Relaxed structures from a DFT study of these cases:
- interstitial H in Al (Fm-3m)
- a neutral Al vacancy in Al (Fm-3m)
- H trapped at a vacancy in Al (Fm-3m)
- H migration by the interstitial mechanism in Al (Fm-3m)

They can include metastable forms, forms that only their symmetry keeps from distorting, and reference structures, such as a clean host or a free molecule. Many lattices were held, and may come from another functional. Learned potentials proposed many of the starting structures, and made any amorphous part.

A supercell (108 Al and 1 H atoms), relaxed in r2SCAN:
109
Lattice="0 0 11.9586 11.9586 0 0 0 11.9586 0" pbc="T T T"
Al 0.004 0.004 0.005
Al 1.998 1.998 0.005
Al 9.966 1.994 0.002
Al 3.982 3.982 0.005
Al 7.972 3.986 0.002
Al 5.976 5.976 0.004
Al 3.986 7.972 0.002
Al 7.973 7.973 0.002
Al 1.994 9.967 0.002
Al 9.966 9.966 0.002
Al 4.057 1.923 1.923
Al 1.923 4.057 1.923
Al 1.998 0.005 1.998
Al 9.966 0.002 1.994
Al 0.004 1.998 1.998
Al 7.973 1.994 1.994
Al 5.976 3.982 1.998
Al 9.966 3.986 1.994
Al 3.982 5.976 1.998
Al 7.972 5.979 1.994
Al 11.937 6.002 1.989
Al 1.994 7.973 1.994
Al 5.978 7.973 1.994
Al 9.961 7.978 1.993
Al 0.002 9.966 1.994
Al 3.986 9.966 1.994
Al 7.977 9.961 1.993
Al 6.002 11.937 1.988
H 2.991 2.99 2.99
Al 3.982 0.005 3.983
Al 7.972 0.002 3.987
Al 5.976 1.998 3.983
Al 9.966 1.994 3.987
Al 0.004 3.982 3.983
Al 7.973 3.986 3.987
Al 1.998 5.976 3.983
Al 6.002 6.002 3.992
Al 9.966 5.979 3.986
Al 0.002 7.972 3.987
Al 3.986 7.973 3.987
Al 7.977 7.978 3.987
Al 1.994 9.966 3.987
Al 5.978 9.967 3.986
Al 9.961 9.961 3.987
Al 11.937 11.937 3.992
Al 1.923 1.923 4.056
Al 4.057 4.057 4.057
Al 5.976 0.005 5.976
Al 3.982 1.998 5.976
Al 7.972 1.994 5.979
Al 11.937 1.988 6.002
Al 1.998 3.982 5.976
Al 6.002 3.992 6.002
Al 9.966 3.987 5.979
Al 0.004 5.976 5.976
Al 3.992 6.002 6.002
Al 7.981 5.985 5.985
Al 1.994 7.973 5.979
Al 5.984 7.981 5.985
Al 9.966 7.973 5.979
Al 3.986 9.967 5.979
Al 7.973 9.966 5.978
Al 11.954 9.958 5.985
Al 1.988 11.937 6.002
Al 9.958 11.955 5.985
Al 3.986 0.002 7.973
Al 7.973 0.002 7.973
Al 1.994 1.994 7.973
Al 5.978 1.994 7.973
Al 9.961 1.993 7.978
Al 0.002 3.986 7.973
Al 3.986 3.987 7.973
Al 7.977 3.987 7.978
Al 1.994 5.978 7.973
Al 5.984 5.985 7.981
Al 9.966 5.979 7.973
Al 0.002 7.973 7.973
Al 3.987 7.978 7.978
Al 7.975 7.976 7.976
Al 1.993 9.962 7.978
Al 5.978 9.966 7.973
Al 9.963 9.963 7.976
Al 11.954 11.955 7.981
Al 1.994 0.002 9.967
Al 9.966 0.002 9.966
Al 0.002 1.994 9.967
Al 3.986 1.994 9.966
Al 7.977 1.993 9.961
Al 1.994 3.986 9.966
Al 5.978 3.986 9.967
Al 9.961 3.988 9.961
Al 3.986 5.979 9.967
Al 7.973 5.978 9.966
Al 11.954 5.984 9.958
Al 1.993 7.978 9.962
Al 5.978 7.973 9.966
Al 9.963 7.976 9.964
Al 0.002 9.966 9.966
Al 3.987 9.961 9.962
Al 7.975 9.964 9.964
Al 5.984 11.955 9.958
Al 6.002 1.988 11.937
Al 11.937 3.992 11.937
Al 1.988 6.002 11.937
Al 3.992 11.937 11.937
Al 9.958 5.984 11.955
Al 11.954 7.981 11.955
Al 5.984 9.958 11.955
Al 7.981 11.955 11.955

A supercell (108 Al and 1 H atoms), relaxed in r2SCAN:
109
Lattice="0 0 11.9586 11.9586 0 0 0 11.9586 0" pbc="T T T"
Al 0.007 0.008 0.008
Al 3.979 0.008 0.008
Al 7.973 0.003 0.003
Al 5.984 1.994 0
Al 0.007 3.979 0.008
Al 3.979 3.98 0.008
Al 7.973 3.985 0.004
Al 1.994 5.984 0
Al 5.98 5.98 -0.001
Al 0.003 7.973 0.003
Al 3.985 7.973 0.004
Al 1.993 9.961 -0.001
Al 5.984 -0.001 1.995
H 1.998 1.991 1.997
Al 4.019 1.994 1.994
Al 7.972 1.994 1.994
Al 11.925 1.992 1.994
Al 1.993 4.017 1.994
Al 5.984 3.988 1.995
Al 9.961 3.989 1.994
Al -0.001 5.984 1.994
Al 3.988 5.984 1.994
Al 7.973 5.983 1.994
Al 1.994 7.973 1.994
Al 5.982 7.973 1.994
Al 9.964 7.973 1.994
Al 3.988 9.962 1.994
Al 7.973 9.963 1.994
Al 11.957 9.961 1.994
Al 1.994 11.927 1.994
Al 9.961 11.957 1.994
Al 0.007 0.007 3.979
Al 3.979 0.008 3.98
Al 7.973 0.003 3.986
Al 1.994 1.994 4.018
Al 5.984 1.994 3.99
Al 9.961 1.994 3.989
Al 0.008 3.979 3.979
Al 3.98 3.98 3.98
Al 7.973 3.985 3.985
Al 1.994 5.983 3.989
Al 5.98 5.981 3.989
Al 9.966 5.98 3.99
Al 0.003 7.973 3.985
Al 3.985 7.973 3.985
Al 7.973 7.973 3.991
Al 1.993 9.962 3.989
Al 5.979 9.966 3.99
Al 9.965 9.966 3.99
Al 1.994 0 5.984
Al -0.001 1.994 5.984
Al 3.989 1.994 5.984
Al 7.973 1.994 5.984
Al 1.994 3.989 5.984
Al 5.98 3.989 5.981
Al 9.966 3.989 5.98
Al 3.989 5.981 5.981
Al 7.973 5.981 5.981
Al 11.957 5.98 5.98
Al 1.994 7.973 5.982
Al 5.98 7.973 5.981
Al 9.965 7.973 5.981
Al 3.989 9.966 5.98
Al 7.972 9.966 5.981
Al 11.957 9.966 5.98
Al 5.98 11.957 5.981
Al 9.966 11.957 5.98
Al 0.003 0.003 7.973
Al 3.985 0.003 7.973
Al 1.994 1.994 7.973
Al 5.982 1.994 7.973
Al 9.964 1.994 7.974
Al 0.003 3.985 7.973
Al 3.985 3.985 7.973
Al 7.973 3.99 7.974
Al 1.994 5.983 7.973
Al 5.98 5.981 7.973
Al 9.966 5.981 7.974
Al 3.99 7.973 7.974
Al 7.973 7.973 7.974
Al 11.956 7.973 7.974
Al 1.994 9.964 7.973
Al 5.98 9.966 7.973
Al 9.965 9.965 7.974
Al 7.973 11.956 7.974
Al 3.988 1.994 9.962
Al 7.973 1.994 9.964
Al 11.957 1.994 9.962
Al 1.993 3.989 9.962
Al 5.98 3.989 9.966
Al 9.966 3.989 9.966
Al 3.989 5.98 9.966
Al 7.973 5.981 9.966
Al 11.957 5.98 9.966
Al 1.994 7.973 9.964
Al 5.981 7.973 9.966
Al 9.965 7.973 9.965
Al 3.989 9.966 9.966
Al 7.973 9.965 9.966
Al 11.956 9.965 9.966
Al 1.993 11.957 9.962
Al 5.979 11.957 9.966
Al 9.965 11.956 9.966
Al 1.993 1.993 11.926
Al 9.961 1.994 11.957
Al 9.965 5.98 11.957
Al 7.973 7.973 11.957
Al 5.979 9.966 11.957
Al 9.965 9.965 11.957

A supercell (107 Al and 1 H atoms), relaxed in r2SCAN:
108
Lattice="0 0 11.9586 11.9586 0 0 0 11.9586 0" pbc="T T T"
Al 9.973 1.976 0.006
Al 0 3.981 0
Al 7.977 3.982 0
Al 5.982 5.982 0.002
Al -0.001 7.968 -0.001
Al 3.981 7.978 0
Al 1.975 9.973 0.004
Al 9.991 9.989 0.004
Al 3.983 11.957 0.002
H 0.9 0.895 0.893
Al 3.968 1.982 1.981
Al 7.959 1.993 1.994
Al 11.911 2.006 2.006
Al 1.982 3.966 1.981
Al 5.974 3.985 1.995
Al 9.948 4 2.001
Al 3.985 5.974 1.995
Al 7.966 5.979 1.994
Al 11.956 5.972 1.991
Al 1.992 7.96 1.992
Al 5.98 7.965 1.994
Al 9.963 7.967 1.994
Al 4.002 9.948 2
Al 7.967 9.962 1.994
Al 11.956 9.973 1.978
Al 2.009 11.907 2.012
Al 5.974 11.956 1.992
Al 9.97 11.957 1.977
Al -0.001 0.001 3.98
Al 7.977 0 3.982
Al 1.982 1.982 3.967
Al 5.974 1.995 3.986
Al 9.949 2.001 3.999
Al 3.977 3.978 3.978
Al 7.962 3.991 3.992
Al 11.951 3.995 3.995
Al 1.994 5.973 3.984
Al 5.98 5.98 3.983
Al 9.96 5.984 3.991
Al 0.001 7.977 3.98
Al 3.99 7.963 3.991
Al 7.966 7.966 3.984
Al 2.001 9.948 4
Al 5.985 9.961 3.991
Al 9.965 9.964 3.991
Al 3.997 11.952 3.995
Al 5.982 0.001 5.982
Al 3.985 1.994 5.975
Al 7.966 1.993 5.979
Al 11.957 1.992 5.973
Al 1.994 3.984 5.974
Al 5.98 3.983 5.98
Al 9.961 3.99 5.984
Al 0.001 5.981 5.98
Al 3.984 5.98 5.98
Al 7.969 5.982 5.983
Al 1.993 7.965 5.979
Al 5.982 7.968 5.982
Al 9.964 7.968 5.982
Al 3.99 9.961 5.984
Al 7.969 9.964 5.982
Al 11.957 9.967 5.975
Al 1.991 11.957 5.972
Al 9.967 11.957 5.976
Al 0 -0.001 7.967
Al 3.982 0 7.977
Al 1.992 1.992 7.961
Al 5.981 1.993 7.965
Al 9.963 1.994 7.966
Al 0.001 3.982 7.976
Al 3.991 3.99 7.964
Al 7.968 3.983 7.966
Al 1.993 5.981 7.965
Al 5.981 5.982 7.969
Al 9.965 5.981 7.969
Al 3.984 7.967 7.967
Al 7.963 7.962 7.962
Al 11.955 7.982 7.98
Al 1.994 9.963 7.966
Al 5.98 9.964 7.969
Al 9.964 9.965 7.972
Al 7.982 11.955 7.981
Al 4.003 2.001 9.947
Al 2.001 4.002 9.947
Al 9.991 0.006 9.989
Al 7.968 1.993 9.964
Al 11.956 1.978 9.973
Al 5.984 3.99 9.961
Al 9.964 3.989 9.964
Al 3.991 5.984 9.961
Al 7.969 5.982 9.964
Al 11.957 5.976 9.967
Al 1.993 7.967 9.962
Al 5.981 7.968 9.964
Al 9.964 7.972 9.964
Al 0.007 9.989 9.989
Al 3.989 9.963 9.964
Al 7.973 9.964 9.965
Al 1.98 11.957 9.974
Al 5.976 11.957 9.966
Al 2.011 2.01 11.903
Al 7.969 -0.001 11.957
Al 5.973 1.991 11.957
Al 3.997 3.997 11.952
Al 1.992 5.973 11.956
Al 9.967 5.976 11.956
Al 7.982 7.981 11.956
Al 5.977 9.967 11.957
